Orthorhombic CdTiAlGa from first principles

This crystal was built from MgTiGa2 (P4/mmm; itself a constructed crystal) by replacing Mg by Cd, then making a 1 + 1 superlattice of Ga and Al (100) planes.

Structure relaxed by r2SCAN in our DFT code. Relaxed separately: the hybrid HSE06 (our DFT code), the machine-learned potential MACE-MPA-0 and rev-vdW-DF2 (VASP).

Computing times, on virtual CPUs of a shared AMD EPYC server
Method | k-points | One run
r2SCAN (our DFT code) | 10×10×10 | 50 s on 1 CPU
r2SCAN (VASP) | 10×10×10 | not given
rev-vdW-DF2 (VASP) | 10×10×10 | not given
mBEEF (VASP) | 10×10×10 | not given
r2SCAN (our DFT code, second run) | 10×10×10 | 29 s on 1 CPU
HSE06 (our DFT code) | 10×10×10 | 69 s on 6 CPUs
MACE-MPA-0 | n/a | under 1 s on 1 CPU
One run is the wall time to compute the 4-atom cell from scratch, at fixed geometry with those k-points, plus any analysis of its bands, orbitals and charges, which differs between methods.

HSE06 tends to make a metal's bands too wide and its moments too large, so a GGA is often nearer to measurement. The density of states is a broadened average over interpolated bands, and can be 20% or more from the value at the Fermi level itself.

Formation energy (eV/atom): r2SCAN gives −0.253, HSE06 gives −0.248, MACE-MPA-0 gives −0.220, rev-vdW-DF2 gives −0.237
Volume per atom (Å³): r2SCAN gives 16.68, HSE06 gives 16.74, MACE-MPA-0 gives 16.80, rev-vdW-DF2 gives 16.79
Bulk modulus (GPa): r2SCAN gives 105, HSE06 gives 104, MACE-MPA-0 gives 99
Density of states within 0.4 eV of E_F (states/eV per atom): r2SCAN gives 0.35, HSE06 gives 0.27, rev-vdW-DF2 gives 0.40
Shear modulus (GPa): r2SCAN gives 64, HSE06 gives 64, MACE-MPA-0 gives 57
Debye temperature from elasticity (K): r2SCAN gives 410, HSE06 gives 408, MACE-MPA-0 gives 386

It has no band gap in r2SCAN, and the states at the Fermi level are mainly Ti d. It has none in HSE06 either.

At 0 K, PBEsol in our DFT code finds no imaginary vibration at the zone centre.

The crystal is orthorhombic (Pmmm). Its primitive cell in JSON:
{"lattice_angstrom": [[0.0, -3.9729, 0.0], [-4.0798, 0.0, 0.0], [0.0, 0.0, -4.1152]], "species": ["Cd", "Ti", "Al", "Ga"], "fractional": [[0.0, 0.0, 0.0], [0.0, 0.5, 0.5], [0.5, 0.5, 0.0], [0.5, 0.0, 0.5]]}